Relaxed structures from a DFT study of AlH adsorbed on Al/Sc-terminated Al3Sc(111)

They can include metastable forms and reference structures, such as a clean host or a free molecule. Learned potentials proposed many of the starting structures, and made any amorphous part.

A slab (Al49HSc16), relaxed in rev-vdW-DF2 with the first 32 atoms held:
66
Lattice="11.5808 0 0 -5.7904 10.0292 0 0 0 22.5" pbc="T T F"
Sc 0 0 6
Al 2.895 0 6
Sc 5.79 0 6
Al 8.686 0 6
Al -1.448 2.507 6
Al 1.448 2.507 6
Al 4.343 2.507 6
Al 7.238 2.507 6
Sc -2.895 5.015 6
Al 0 5.015 6
Sc 2.895 5.015 6
Al 5.79 5.015 6
Al -4.343 7.522 6
Al -1.448 7.522 6
Al 1.448 7.522 6
Al 4.343 7.522 6
Al 1.448 0.836 8.364
Al 4.343 0.836 8.364
Al 7.238 0.836 8.364
Al 10.133 0.836 8.364
Sc 0 3.343 8.364
Al 2.895 3.343 8.364
Sc 5.79 3.343 8.364
Al 8.686 3.343 8.364
Al -1.448 5.85 8.364
Al 1.448 5.85 8.364
Al 4.343 5.85 8.364
Al 7.238 5.85 8.364
Sc -2.895 8.358 8.364
Al 0 8.358 8.364
Sc 2.895 8.358 8.364
Al 5.79 8.358 8.364
Sc 2.89 1.674 10.703
Sc 8.681 1.681 10.715
Sc -0.01 6.685 10.715
Sc 5.795 6.683 10.716
Al 0.002 1.701 10.769
Al 5.779 1.702 10.774
Al -1.423 4.165 10.768
Al 1.424 4.162 10.769
Al 4.355 4.162 10.766
Al 7.203 4.161 10.772
Al -2.897 6.725 10.772
Al 2.892 6.716 10.77
Al -4.322 9.191 10.766
Al -1.479 9.188 10.774
Al 1.469 9.181 10.774
Al 4.315 9.181 10.77
Sc 2.892 5.034 13.093
Sc 8.681 5.018 13.06
Sc 0.016 10.02 13.1
Sc 5.772 10.023 13.093
Al 8.68 0.182 13.15
Al 1.441 2.511 13.241
Al 4.344 2.515 13.242
Al 7.193 2.549 13.24
Al -1.407 2.551 13.232
Al 5.793 4.945 13.225
Al -0.018 4.957 13.232
Al 1.287 7.436 13.15
Al 4.51 7.426 13.159
Al -1.506 7.54 13.24
Al -4.281 7.554 13.225
Al -2.901 10.024 13.242
Al 2.891 8.36 14.954
H 2.89 8.36 16.544

A slab (Al49HSc16), relaxed in rev-vdW-DF2 with the first 32 atoms held:
66
Lattice="11.5808 0 0 -5.7904 10.0292 0 0 0 22.5" pbc="T T F"
Sc 0 0 6
Al 2.895 0 6
Sc 5.79 0 6
Al 8.686 0 6
Al -1.448 2.507 6
Al 1.448 2.507 6
Al 4.343 2.507 6
Al 7.238 2.507 6
Sc -2.895 5.015 6
Al 0 5.015 6
Sc 2.895 5.015 6
Al 5.79 5.015 6
Al -4.343 7.522 6
Al -1.448 7.522 6
Al 1.448 7.522 6
Al 4.343 7.522 6
Al 1.448 0.836 8.364
Al 4.343 0.836 8.364
Al 7.238 0.836 8.364
Al 10.133 0.836 8.364
Sc 0 3.343 8.364
Al 2.895 3.343 8.364
Sc 5.79 3.343 8.364
Al 8.686 3.343 8.364
Al -1.448 5.85 8.364
Al 1.448 5.85 8.364
Al 4.343 5.85 8.364
Al 7.238 5.85 8.364
Sc -2.895 8.358 8.364
Al 0 8.358 8.364
Sc 2.895 8.358 8.364
Al 5.79 8.358 8.364
Sc 2.894 1.667 10.697
Sc 8.685 1.671 10.713
Sc -0.008 6.691 10.697
Sc 5.793 6.689 10.697
Al 0.009 1.686 10.766
Al 5.778 1.687 10.767
Al -1.436 4.183 10.762
Al 1.414 4.163 10.774
Al 4.368 4.164 10.77
Al 7.218 4.182 10.767
Al -2.9 6.712 10.793
Al 2.892 6.724 10.775
Al -4.328 9.185 10.793
Al -1.472 9.185 10.793
Al 1.449 9.181 10.762
Al 4.335 9.178 10.765
Sc 2.895 5.014 13.05
Sc 5.814 0.013 13.115
Sc 11.551 0.017 13.123
Al -1.268 2.618 13.127
Al 7.064 2.608 13.137
Sc 8.686 4.989 13.114
Al 2.89 9.815 13.123
Al 1.489 2.514 13.246
Al 4.309 2.52 13.235
Al 0.017 5.042 13.243
Al 5.762 5.037 13.234
Al -4.325 7.541 13.248
Al 1.432 7.492 13.244
Al 4.359 7.481 13.246
Al -2.903 10.005 13.247
Al -1.465 7.533 13.254
Al 8.708 1.653 14.923
H 8.695 1.658 16.521
